Relaxed structures: F-43m AlAs(110) on Cmcm Al2TiO5(010)

3 cells of AlAs(110) on 2 of Al2TiO5(010), with [1-1-2] along [100]; the film is strained by +3.5% and −1.8% in the plane and −0.6% along its normal. The learned potential PET-MAD placed the film on the substrate, for up to three pairs of terminations. DFT then relaxed up to 6 Å on each side of the interface, with the rest of the substrate held and the rest of the film rigid, and the same atoms of each slab alone.

The interface (59 Al, 27 As, 80 O and 16 Ti atoms), relaxed in r2SCAN+rVV10:
182
Lattice="7.1802 0 0 0 9.6411 0 0 0 50.4" pbc="T T F"
O 3.589 0.972 7.358
O 7.179 0.972 7.358
O 3.586 3.851 7.355
O 7.177 3.851 7.355
Ti 3.589 2.413 8.38
Ti 7.179 2.413 8.38
Al 3.589 5.256 8.432
Al 7.179 5.256 8.432
Al 0 9.207 8.435
Al 3.59 9.207 8.435
O 1.794 5.519 8.625
O 5.384 5.519 8.625
O 1.795 8.951 8.63
O 5.385 8.951 8.63
O 3.589 7.234 9.08
O 7.179 7.234 9.08
O 1.794 2.412 9.317
O 5.384 2.412 9.317
O 3.589 0.617 9.942
O 7.179 0.617 9.942
O 3.589 4.205 9.939
O 7.179 4.205 9.939
Ti 1.795 7.231 9.899
Ti 5.385 7.231 9.899
Al 1.793 0.648 10.311
Al 5.384 0.648 10.311
Al 1.793 4.171 10.311
Al 5.383 4.171 10.311
O 1.794 5.931 11.172
O 5.384 5.931 11.172
O 1.793 8.529 11.174
O 5.383 8.529 11.174
O 1.794 1.138 12.046
O 5.384 1.138 12.046
O 1.794 3.681 12.045
O 5.384 3.681 12.045
Al 1.795 5.361 12.92
Al 5.385 5.361 12.92
Al 1.795 9.101 12.92
Al 5.385 9.101 12.92
Ti 1.795 2.41 13.336
Ti 5.385 2.41 13.336
O 0 5.46 13.357
O 3.59 5.46 13.357
O 0 9.002 13.357
O 3.59 9.002 13.357
O 1.795 7.231 13.799
O 5.385 7.231 13.799
O 0 2.41 14.086
O 3.59 2.41 14.086
O 1.795 0.639 14.528
O 5.385 0.639 14.528
O 1.795 4.182 14.528
O 5.385 4.182 14.528
Ti 0 7.231 14.549
Ti 3.59 7.231 14.549
Al 0 0.54 14.964
Al 3.59 0.54 14.964
Al 0 4.28 14.964
Al 3.59 4.28 14.964
O 0 5.948 15.859
O 3.59 5.948 15.859
O 0 8.514 15.859
O 3.59 8.514 15.859
O 0 1.127 16.689
O 3.59 1.127 16.689
O 0 3.693 16.689
O 3.59 3.693 16.689
Al 0 5.361 17.584
Al 3.59 5.361 17.584
Al 0 9.101 17.584
Al 3.59 9.101 17.584
Ti 0 2.41 18
Ti 3.59 2.41 18
O 1.795 5.46 18.021
O 5.385 5.46 18.021
O 1.795 9.002 18.021
O 5.385 9.002 18.021
O 0 7.231 18.462
O 3.59 7.231 18.462
O 1.795 2.41 18.75
O 5.385 2.41 18.75
O 0 0.639 19.191
O 3.59 0.639 19.191
O 0 4.182 19.191
O 3.59 4.182 19.191
Ti 1.795 7.231 19.212
Ti 5.385 7.231 19.212
Al 1.795 0.54 19.628
Al 5.385 0.54 19.628
Al 1.795 4.28 19.628
Al 5.385 4.28 19.628
O 1.792 5.95 20.512
O 5.39 5.955 20.52
O 1.829 8.508 20.524
O 5.338 8.511 20.521
O 1.802 1.117 21.374
O 5.374 1.115 21.39
O 1.792 3.701 21.373
O 5.383 3.704 21.371
Al 1.803 5.407 22.216
Al 5.374 5.409 22.237
Al 5.347 9.049 22.232
Al 1.814 9.062 22.246
O 7.151 9.024 22.609
Ti 1.806 2.408 22.676
Ti 5.366 2.416 22.674
O 0.012 5.44 22.651
O 3.576 5.446 22.657
O 3.6 9.064 22.762
O 5.364 7.195 23.2
O 1.8 7.276 23.154
O 3.591 2.43 23.457
O 7.171 2.436 23.491
O 1.762 0.655 23.911
O 1.809 4.108 23.914
O 5.388 4.209 23.89
O 5.38 0.731 23.993
Ti 0.005 7.244 23.986
Ti 3.568 7.222 24.039
Al 7.154 0.454 24.125
Al 0.018 4.337 24.13
Al 3.589 4.369 24.219
Al 3.57 0.551 24.334
O 7.09 8.593 25.091
O 0.245 5.779 25.221
O 3.4 5.897 25.152
O 3.586 8.616 25.327
As 3.129 1.648 26.856
As 5.365 4.707 27.065
Al 0.379 5.772 27.065
Al 3.149 8.848 27.09
As 0.928 8.051 27.46
Al 5.23 2.467 27.683
As 1.853 4.79 28.899
Al 1.934 2.363 28.957
Al 4.231 5.512 29.049
As 4.392 7.962 29.019
As 6.798 1.497 29.183
Al 6.727 8.717 29.239
As 3.123 1.562 30.994
Al 0.715 5.498 31.009
Al 3.138 8.743 31.018
Al 5.488 2.363 31.105
As 5.491 4.795 31.054
As 0.788 7.933 31.163
As 6.718 1.545 33.051
Al 1.906 2.319 33.051
As 1.931 4.759 33.051
Al 4.299 5.533 33.051
As 4.324 7.973 33.051
Al 6.693 8.746 33.051
As 3.127 1.545 35.043
Al 5.496 2.319 35.044
As 5.521 4.759 35.043
Al 0.709 5.533 35.044
As 0.734 7.973 35.043
Al 3.103 8.746 35.044
As 6.718 1.545 37.036
Al 1.906 2.319 37.036
As 1.931 4.759 37.036
Al 4.299 5.533 37.036
As 4.324 7.973 37.036
Al 6.693 8.746 37.036
As 3.107 1.562 39.044
Al 5.485 2.328 39.008
As 5.5 4.775 39.044
Al 0.699 5.542 39.008
As 0.713 7.989 39.044
Al 3.092 8.756 39.008
As 6.733 1.546 41.001
As 1.946 4.759 41.001
As 4.339 7.973 41.001
Al 1.925 2.32 41.107
Al 4.318 5.534 41.107
Al 6.711 8.748 41.107
Al 5.15 2.576 42.522
Al 0.363 5.79 42.522
Al 2.756 9.003 42.522
As 3.014 1.651 43.207
As 5.408 4.864 43.207
As 0.621 8.078 43.207

The strained slab of F-43m AlAs(110) alone (27 Al and 27 As atoms), relaxed in r2SCAN+rVV10:
54
Lattice="7.1802 0 0 0 9.6411 0 0 0 30.24" pbc="T T F"
As 2.906 1.815 6.96
As 5.298 5.029 6.959
As 0.511 8.243 6.959
Al 5.042 2.74 7.643
Al 0.256 5.954 7.642
Al 2.648 9.168 7.643
Al 1.819 2.484 9.059
Al 4.211 5.696 9.059
Al 6.604 8.909 9.058
As 6.626 1.708 9.162
As 1.838 4.922 9.162
As 4.23 8.135 9.163
As 3.003 1.72 11.12
As 5.398 4.933 11.119
As 0.609 8.147 11.119
Al 5.383 2.486 11.154
Al 0.596 5.701 11.154
Al 2.989 8.916 11.155
As 6.612 1.706 13.126
Al 1.8 2.48 13.126
As 1.825 4.92 13.126
Al 4.194 5.693 13.126
As 4.218 8.133 13.126
Al 6.587 8.907 13.126
As 3.022 1.706 15.118
Al 5.391 2.48 15.118
As 5.415 4.92 15.118
Al 0.604 5.693 15.118
As 0.628 8.133 15.118
Al 2.997 8.907 15.118
As 6.612 1.706 17.111
Al 1.8 2.48 17.111
As 1.825 4.92 17.111
Al 4.194 5.693 17.111
As 4.218 8.133 17.111
Al 6.587 8.907 17.111
As 3.001 1.722 19.119
Al 5.38 2.489 19.083
As 5.394 4.936 19.119
Al 0.593 5.703 19.083
As 0.608 8.15 19.119
Al 2.986 8.916 19.083
As 6.627 1.706 21.075
As 1.84 4.92 21.075
As 4.234 8.134 21.075
Al 1.819 2.481 21.182
Al 4.212 5.695 21.182
Al 6.606 8.909 21.182
Al 5.044 2.737 22.597
Al 0.258 5.95 22.597
Al 2.651 9.164 22.597
As 2.909 1.811 23.282
As 5.302 5.025 23.282
As 0.515 8.239 23.282
